Relaxed structures: amorphous Si22In13Te42Se23

A learned potential made each cell by melting and quenching, and DFT then relaxed it at 0 K.

A cell of the glass, with its volume free (In12Se22Si21Te40), relaxed in r2SCAN+rVV10:
95
Lattice="14.8843 0 0 0 14.8843 0 0 0 14.8843" pbc="T T T"
Te 13.423 12.001 0.005
Si 14.621 14.17 0.021
Si 8.301 4.798 0.815
Te 10.023 10.032 0.911
Si 7.707 10.969 1.433
Te 8.785 2.407 1.504
Si 9.913 7.587 1.629
In 5.463 14.527 1.624
Se 12.92 3.124 1.667
Si 2.255 6.417 1.812
Se 2.606 8.633 1.892
Te 8.14 13.464 1.938
Se 0.481 0.21 1.976
Te 13.612 8.636 2.353
Se 11.703 14.403 2.442
Si 13.349 1.093 2.613
Te 4.147 4.887 2.589
Te 7.85 6.496 2.67
Te 3.397 13.014 2.811
Se 6.859 9.85 3.176
Se 0.579 5.63 3.252
Si 11.54 7.557 3.322
Te 5.644 1.644 3.633
Si 2.337 4.502 4.284
Te 11.742 5.186 4.263
In 5.227 11.484 4.261
In 7.623 14.653 4.548
Te 14.71 9.591 4.658
Si 11.624 14.816 4.725
Se 13.381 1.419 4.868
Se 1.718 2.42 4.876
Te 10.362 8.924 5.046
In 3.913 0.011 5.319
Te 9.702 1.364 5.375
Te 3.916 9.235 5.446
In 9.451 6.318 5.568
In 0.451 7.132 5.79
Te 1.431 13.207 6.047
Te 7.35 4.575 6.139
Te 11.984 12.749 6.099
Se 2.709 5.665 6.232
Te 6.125 13.134 6.373
Te 13.17 5.761 6.958
Se 7.527 9.515 7.125
In 2.504 10.964 7.294
Te 4.554 2.149 7.365
In 1.916 3.322 7.509
Si 5.286 9.29 7.613
In 14.023 13.878 7.673
Se 1.438 8.638 8.021
Te 14.211 1.81 8.094
Se 12.827 9.676 8.325
Si 8.334 4.435 8.434
Te 9.758 6.548 8.656
Te 5.321 7.047 8.795
Se 9.686 2.649 8.908
Si 7.655 8.022 8.851
Se 4.52 10.973 8.928
Se 9.725 11.528 9.217
Si 14.582 8.726 9.475
Si 4.665 1.147 9.664
Te 14.083 6.237 9.707
Te 3.105 14.105 9.783
Si 11.805 10.926 9.943
Te 1.776 4.688 10.052
Se 6.787 0.401 10.153
Se 6.839 4.247 10.179
Te 12.998 13.161 10.371
Si 8.044 2.31 10.473
Te 14.007 1.581 10.829
Se 7.581 8.863 10.959
Si 9.16 10.501 11.197
Te 3.821 2.908 11.343
In 1.761 0.98 11.568
Te 0.573 9.406 11.708
Se 11.28 9.809 11.864
In 14.654 11.962 12.365
Te 9.278 2.078 12.633
Te 13.285 4.375 12.746
Te 8.035 12.176 12.695
Te 3.077 6.588 12.886
Te 1.811 13.761 13.507
Se 13.234 0.758 13.809
Te 5.577 0.525 13.887
Se 4.413 11.259 14.135
Te 6.776 8.219 14.235
Si 7.366 2.256 14.291
Se 6.496 4.397 14.316
Si 6.609 10.705 14.256
Te 13.947 6.394 14.529
Si 13.998 2.809 14.551
Si 1.509 5.678 14.596
Te 10.201 5.99 14.565
In 4.034 8.663 14.573
Te 1.624 3.116 14.754

A cell of the glass, with its volume free (In14Se23Si22Te42), relaxed in r2SCAN+rVV10:
101
Lattice="15.1766 0 0 0 15.1766 0 0 0 15.1766" pbc="T T T"
Si 0.969 8.488 0.125
Si 4.78 8.843 0.114
Te 11.145 5.239 0.428
Se 0.231 10.596 0.457
Se 4.831 11.081 0.589
Se 8.83 13.506 0.699
Si 13.49 6.021 0.891
In 13.142 9.966 1.548
Te 8.825 2.44 1.781
Te 14.753 3.982 1.79
Te 4.539 7 1.753
In 9.589 11.342 1.824
Se 12.371 0.768 2.117
Te 2.265 0.863 2.151
Te 1.711 7.273 2.226
In 11.741 3.401 2.452
In 9.838 15.011 2.46
In 10.174 7.838 2.742
Te 13.661 7.464 2.941
Te 7.402 9.762 2.853
Te 5.113 3.581 3.347
Se 14.64 13.459 3.345
Te 6.057 14.977 3.336
Te 11.815 11.44 3.478
Si 7.125 2.071 3.587
Si 4.068 1.345 3.779
Si 1.551 14.276 3.804
Te 7.897 5.805 3.967
Si 13.395 0.098 4.093
Se 3.095 12.655 4.101
Se 4.103 8.738 4.894
Te 9.527 13.901 4.99
Se 11.42 4.049 5.058
Te 14.684 1.989 5.197
Se 1.755 5.921 5.347
Te 7.198 11.073 5.346
Si 9.129 4.173 5.46
Te 0.324 9.639 5.557
Si 1.335 0.32 5.739
Se 8.089 2.167 5.669
Te 10.418 8.681 5.873
Se 3.391 1.309 5.986
Te 11.814 15.053 6.009
Si 2.203 8.085 6.057
In 1.846 11.847 6.342
In 8.029 7.249 6.402
In 5.3 13.743 6.361
Si 5.303 9.765 6.528
In 11.541 6.248 6.838
Te 4.755 4.426 7.327
Si 2.436 5.346 7.457
Te 0.754 14.076 7.679
Te 12.847 11.049 7.845
Te 9.19 4.965 7.879
Te 13.937 6.707 8.024
Te 3.978 11.203 8.072
Te 6.325 8.295 8.225
Se 1.216 3.571 8.287
In 10.254 10.296 8.363
Te 2.409 7.614 8.568
Te 8.428 12.439 8.587
Te 12.554 2.608 8.698
Si 14.331 4.399 8.967
In 5.086 4.269 10.051
Si 13.379 11.914 10.103
Se 12.41 13.983 10.112
Te 7.094 2.187 10.166
Te 0.664 11.568 10.172
Te 4.016 14.024 10.52
Te 9.39 9.082 10.742
Si 8.486 11.413 10.902
Si 12.195 3.24 11.134
Se 6.507 6.233 11.14
Te 14.381 4.462 11.484
Te 2.936 2.949 11.591
Te 10.56 5.107 11.625
Se 12.735 10.514 11.799
Se 6.408 11.06 11.785
Se 15.084 0.653 11.876
In 5.091 1.104 11.894
In 1.403 13.657 11.859
In 8.013 4.067 12.096
Si 13.016 14.912 12.103
Se 3 10.169 12.425
Se 9.571 12.852 12.362
Se 11.601 1.523 12.546
Si 5.298 12.933 12.488
Se 3.276 6.488 12.994
Si 11.448 11.822 13.119
Si 5.568 6.306 13.262
Si 3.742 11.828 13.855
Te 6.302 14.805 13.87
Te 14.397 7.15 14.041
Si 2.922 8.522 13.976
Se 12.739 13.563 13.968
Se 6.625 8.163 14.091
Te 2.583 2.879 14.396
Te 6.3 4.153 14.371
Te 2.027 13.488 14.534
Te 15.03 2.372 14.625
Te 10.88 9.912 14.789

A cell of the glass, with its volume free (In12Se23Si22Te42), relaxed in r2SCAN+rVV10:
99
Lattice="14.9662 0 0 0 14.9662 0 0 0 14.9662" pbc="T T T"
Te 2.419 6.371 0.128
Te 1.614 10.306 0.143
Si 8.055 9.634 0.33
Te 13.791 10.435 0.273
In 2.175 13.238 0.454
Se 13.354 5.987 0.629
In 13.299 13.474 0.626
Te 6.423 7.726 0.675
Te 4.8 14.366 0.851
Se 10.214 9.122 0.987
In 3.579 2.137 1.137
Te 0.673 2.266 1.218
Se 7.204 11.462 1.311
Si 11.756 4.601 1.596
Te 9.371 5.393 1.562
In 0.706 5.021 1.816
Te 5.464 4.056 1.874
In 13.55 8.268 2.141
In 9.229 12.956 2.081
Te 8.932 0.83 2.529
In 11.702 1.412 2.616
Si 9.821 7.634 2.727
Si 2.101 10.253 2.72
Te 1.693 12.73 3.31
Te 13.46 14.373 3.278
Te 4.423 9.779 3.441
Se 12.268 3.755 3.662
Te 0.817 8.438 3.792
Te 10.825 11.462 3.783
Se 7.894 8.136 3.889
In 0.41 1.931 4.097
Te 3.178 1.137 4.214
Te 11.827 7.617 4.179
Te 6.449 3.249 4.293
Te 0.372 4.853 4.646
Te 6.732 13.737 4.564
In 4.32 12.286 4.669
Te 3.081 5.457 4.836
Si 4.121 3.179 5.305
Si 8.287 8.842 6.071
Si 10.026 11.923 6.07
Te 9.782 5.528 6.345
Si 7.722 12.312 6.373
Te 14.45 0.728 6.525
Se 6.573 10.303 6.537
Te 14.792 11.779 6.753
Se 10.882 1.993 6.977
Te 5.611 6.257 7.075
Te 10.368 9.67 7.131
Te 3.764 13.103 7.275
Se 11.225 13.43 7.307
Si 8.001 6.947 7.399
Se 7.56 2.565 7.493
Te 3.9 2.649 7.806
Si 12.964 2.157 7.936
Si 9.578 3.61 7.913
Se 13.507 4.353 7.888
Si 1.998 11.485 7.909
Te 2.691 9.021 8.136
Si 5.924 4.044 8.202
Se 7.589 13.375 8.424
Te 13.204 8.202 8.908
Si 9.798 13.365 9.129
Se 1.534 5.878 9.169
In 13.87 10.888 9.279
Se 8.398 7.532 9.587
Si 14.93 4.305 9.707
Se 9.984 4.116 10.118
Se 5.738 10.911 10.223
In 6.997 1.091 10.254
Te 13.023 1.231 10.317
Si 14.907 7.094 10.318
Te 0.871 2.12 10.392
Te 1.585 11.928 10.419
Te 10.068 0.421 10.541
Se 6.182 4.35 10.452
Te 10.132 11.289 10.53
Si 8.193 5.488 10.572
Si 2.411 9.521 10.588
Se 13.793 5.401 11.4
Te 12.58 12.118 11.399
Si 4.5 9.571 11.629
Te 4.089 14.479 11.788
Se 5.118 7.4 11.899
Se 0.978 8.352 11.927
Si 5.443 12.321 11.982
Se 8.378 5.781 12.828
Se 7.381 13.203 12.806
Se 8.156 9.572 12.978
Te 1.69 4.524 13.149
Si 7.01 7.614 13.198
Te 3.905 2.901 13.311
Se 4.551 10.85 13.531
Si 5.92 14.828 13.516
Te 7.217 2.025 13.563
Te 0.24 14.174 13.688
Te 10.675 13.306 14.48
In 9.588 0.997 14.69
Te 11.987 2.622 14.867

A cell of the glass, with its volume free (In14Se23Si22Te42), relaxed in r2SCAN+rVV10:
101
Lattice="15.1339 0 0 0 15.1339 0 0 0 15.1339" pbc="T T T"
Si 4.435 11.739 0.295
Si 1.755 8.005 0.476
Si 8.061 11.374 0.785
Se 6.254 7.005 0.949
Se 2.232 11.796 0.891
Te 8.826 13.719 1.179
In 11.576 13.686 1.222
Te 9.74 9.55 1.27
Te 14.666 8.071 1.682
Te 13.482 11.78 1.686
Se 0.392 0.856 1.849
Si 13.488 1.94 1.925
Si 8.127 3.818 2.027
Se 10.188 4.829 2.227
Te 5.966 11.019 2.175
Te 3.262 8.116 2.452
Si 6.679 5.542 2.61
Te 11.704 0.681 3.061
Te 1.243 4.137 3.097
Te 13.625 4.162 3.09
Se 4.704 4.51 3.209
Te 4 0.625 3.506
Te 7.834 1.942 3.657
In 1.244 6.796 3.903
Si 5.432 2.561 4.214
Si 9.807 5.808 4.282
Se 7.646 6.597 4.424
Te 11.644 7.521 4.59
Te 0.467 13.547 4.619
Te 9.542 13.801 5.313
Te 14.947 8.575 5.514
In 2.168 0.406 5.597
Te 5.419 9.666 5.96
Te 12.655 11.321 6.039
Se 10.285 4.495 6.122
Te 3.209 6.419 6.281
Te 6.958 13.505 6.255
Se 1.039 2.675 6.51
Se 9.187 10.185 6.536
Te 5.744 2.722 6.698
Si 11.763 6.148 6.728
Si 14.204 13.246 6.655
Te 3.06 11.009 6.835
Si 10.443 12.106 6.935
Se 13.238 0.124 6.965
Si 7.197 11.106 7.142
In 3.302 3.837 7.327
Se 13.709 5.213 7.524
In 1.472 8.29 7.748
In 5.202 7.575 7.996
Se 9.221 1.386 8.096
Te 3.374 14.987 8.173
Se 0.382 12.107 8.301
Te 7.649 6.492 8.398
Se 11.287 7.462 8.547
In 11.433 0.13 8.86
In 1.267 1.807 9.005
Si 13.293 6.628 9.306
Te 10.306 12.73 9.369
In 7.34 14.231 9.377
In 4.071 10.905 9.507
Si 1.587 13.688 9.496
Te 6.875 10.915 9.615
Se 14.725 8.357 9.694
Se 6.515 2.884 9.917
Te 3.373 8.209 10.013
Si 8.711 2.186 10.147
Te 2.324 4.216 10.061
Si 7.309 5.005 10.349
Te 15.04 0.047 10.57
Se 12.206 1.97 10.615
Te 9.712 4.401 10.823
Se 13.285 5.563 11.299
Te 2.872 12.574 11.318
Se 4.652 0.862 11.767
Te 8.862 0.475 12.067
In 4.171 3.384 12.126
Te 5.664 5.856 12.115
Si 11.183 1.343 12.524
In 14.769 7.389 12.506
Te 11.221 10.863 12.539
Te 0.177 10.288 12.824
Te 9.666 7.294 12.914
Te 4.37 9.959 13.611
Se 7.645 10.931 13.68
Si 3.786 0.334 13.774
Se 14.979 3.009 13.833
Te 1.924 6.3 13.775
Te 12.683 14.793 13.785
Si 9.517 9.61 13.887
Se 1.634 14.744 13.921
Se 11.314 3.134 13.973
In 7.688 5.816 14.275
Si 2.032 10.037 14.544
In 12.998 10.265 14.579
Si 13.129 2.026 14.752
Te 7.686 3.081 14.834
Te 12.766 7.376 14.876
Te 5.465 13.991 14.89
Si 1.199 1.588 14.968
Te 3.546 2.619 15.002

A cell of the glass, with its volume free (In12Se23Si22Te42), relaxed in r2SCAN+rVV10:
99
Lattice="15.0872 0 0 0 15.0872 0 0 0 15.0872" pbc="T T T"
Si 5.997 7.34 0.035
Te 7.055 3.119 0.277
Te 8.475 7.109 0.382
Se 10.641 3.897 0.819
Se 11.797 10.344 0.767
Te 4.673 5.338 0.951
Te 2.452 7.028 1.044
Se 14.913 12.402 1.015
Si 14.165 14.586 1.011
Se 5.505 9.188 1.174
Si 1.104 0.348 1.86
Se 12.205 0.136 2.018
Si 13.508 11.011 2.136
Se 14.238 5.426 2.343
Se 5.083 1.261 2.579
Se 15.037 9.446 2.672
Si 10.787 10.408 2.835
Te 8.4 11.185 2.775
Se 0.934 2.43 2.918
In 13.357 7.604 3.425
Se 1.76 14.039 3.534
Te 8.869 0.215 3.614
Te 10.678 8.13 3.852
Se 12.29 11.774 3.924
Si 6.439 0.5 4.21
In 3.374 2.367 4.175
Te 8.185 4.619 4.276
Te 12.1 4.019 4.536
Si 8.323 12.983 4.533
Te 5.798 13.192 4.684
Se 4.449 4.712 4.76
In 0.403 0.625 5.003
Te 3.244 9.854 5.149
Te 1.81 6.069 5.61
Se 13.038 0.299 5.736
Si 6.324 3.881 5.799
Si 10.047 4.359 5.985
Se 6.899 9.036 6.005
Se 6.236 1.608 6.226
Te 14.542 7.549 6.19
Si 12.363 2.352 6.384
Se 9.555 12.585 6.42
Te 15.063 12.586 6.482
Te 2.477 1.428 6.714
In 1.098 10.057 6.906
Si 4.874 9.651 7.035
Te 10.355 6.486 7.304
Te 10.071 2.267 7.419
In 1.412 3.975 7.399
In 8.003 10.92 7.665
Te 6.887 4.496 8.15
In 7.014 7.301 8.114
Te 5.405 11.988 8.137
In 12.964 6.042 8.183
Te 13.822 3.329 8.282
Si 14.027 12.555 8.748
Te 4.389 7.963 8.794
Te 12.195 10.813 8.912
Te 12.787 14.58 9.627
Te 8.706 9.075 9.724
Te 1.492 9.748 9.654
Te 5.182 1.345 9.844
Te 2.545 4.795 9.798
Si 0.637 12.003 10.275
Te 2.517 13.857 10.341
Si 11.365 12.645 10.442
Te 1.026 1.167 10.589
Te 8.978 13.431 10.611
Te 13.811 7.071 10.653
Si 3.136 2.591 10.784
Se 10.274 5.608 10.966
Te 5.049 11.835 11.029
Se 7.015 4.434 11.616
In 6.903 9.87 11.827
Si 12.199 5.898 12.157
Te 6.114 0.49 12.283
Si 9.123 4.304 12.429
Se 9.793 2.128 12.455
Se 11.664 11.862 12.562
Te 5.186 7.701 12.681
Te 0.005 11.963 12.742
Si 6.07 2.902 13.045
Te 13.297 3.649 13.016
Si 9.59 12.664 12.984
Te 3.679 3.612 13.051
In 2.306 13.53 13.31
Te 0.783 9.23 13.356
Te 1.282 6.299 13.721
Se 11.913 7.231 13.946
Se 13.659 15.04 13.891
Te 8.196 10.916 14.077
Te 4.501 12.095 14.117
Si 11.256 2.535 14.167
In 3.499 9.448 14.364
Si 8.886 4.764 14.713
Se 9.644 14.244 14.675
Te 2.37 0.798 14.843
Si 11.637 0.333 14.893
In 13.854 5.861 14.982

A cell of the glass, with its volume free (In14Se23Si22Te42), relaxed in r2SCAN+rVV10:
101
Lattice="14.9814 0 0 0 14.9814 0 0 0 14.9814" pbc="T T T"
Si 6.354 6.856 0.532
Te 1.09 10.023 0.649
Te 8.696 10.099 0.71
Si 5.624 14.552 0.72
Te 12.142 11.771 0.765
Si 8.536 7.626 0.879
In 5.967 10.359 1.08
Se 4.637 8.157 1.305
In 2.195 12.438 1.265
Se 9.191 13.766 1.3
Se 9.81 3.242 1.45
Se 6.443 4.701 1.373
In 0.268 4.787 1.437
Te 0.384 14.593 1.461
Se 12.762 8.405 1.622
Si 13.912 10.388 1.836
Te 4.031 0.975 2.15
Te 2.92 4.715 2.266
Si 7.206 13.983 2.376
Si 8.425 4.7 2.546
In 9.651 1.068 2.826
Te 12.866 4.886 2.878
Se 9.219 6.825 2.899
Si 13.291 7.257 3.531
Te 6.161 11.894 3.587
Te 3.607 13.535 3.611
Te 12.072 14.838 3.66
Se 7.375 0.568 3.981
Te 0.746 7.444 4.04
Se 14.219 11.247 3.961
Se 5.413 6.54 4.335
Te 0.938 2.066 4.496
Se 8.318 3.971 4.712
In 2.73 4.29 4.996
Se 11.849 8.074 5.123
Si 0.572 9.71 5.051
Te 3.014 10.318 5.147
Si 6.416 4.959 5.572
Te 7.316 9.296 5.677
Si 12.458 0.749 5.916
Se 4.999 3.104 5.881
Te 9.439 12.656 5.971
Te 13.964 2.876 6.223
In 4.641 8.123 6.393
In 1.866 13.126 6.5
Se 13.831 14.252 7.049
Si 12.95 8.313 7.123
Si 7.637 11.32 7.078
Te 5.428 12.631 7.132
Se 14.764 9.755 7.194
Te 10.482 1.447 7.278
Te 2.502 5.993 7.266
Te 7.094 5.797 7.849
Si 9.817 14.087 8.025
Se 1.987 1.048 8.089
Si 14.719 1.151 8.078
Te 11.157 5.234 8.115
Te 13.754 6.145 8.108
In 4.667 4.42 8.263
Te 11.001 9.392 8.323
Te 5.78 0.5 8.558
Se 8.043 10.764 9.248
Si 4.552 11.495 9.236
Te 4.717 8.928 9.291
Te 2.069 11.77 9.434
Si 7.993 14.584 9.446
Te 11.402 12.933 9.617
Se 0.906 7.957 10.116
Te 13.808 2.068 10.211
Te 5.154 2.6 10.37
Si 11.06 5.967 10.537
In 2.276 1.94 10.598
Si 7.587 12.591 10.627
Te 1.662 4.686 10.727
Si 10.979 8.357 10.675
Si 2.485 9.441 10.69
In 11.656 0.386 10.902
Te 8.939 1.421 10.9
Se 5.365 12.408 11.142
Se 9.039 5.045 11.151
Se 8.837 8.717 11.479
Te 12.748 5.136 12.144
Te 0.006 13.11 12.111
In 14.324 7.47 12.227
Te 12.499 9.567 12.29
Te 2.298 14.639 12.365
Si 8.544 6.74 12.575
Se 8.664 12.23 12.581
Se 3.168 9.677 12.708
Te 6.068 6.754 13.003
Si 1.607 4.45 13.203
In 8.905 14.648 13.521
Te 11.582 0.72 13.765
Te 6.493 1.053 13.928
Te 3.776 3.366 13.883
Te 14.722 2.956 14.181
Te 1.201 6.715 14.313
Se 9.876 6.489 14.405
In 13.556 13.737 14.433
Te 4.553 12.472 14.606
In 1.997 1.277 14.759
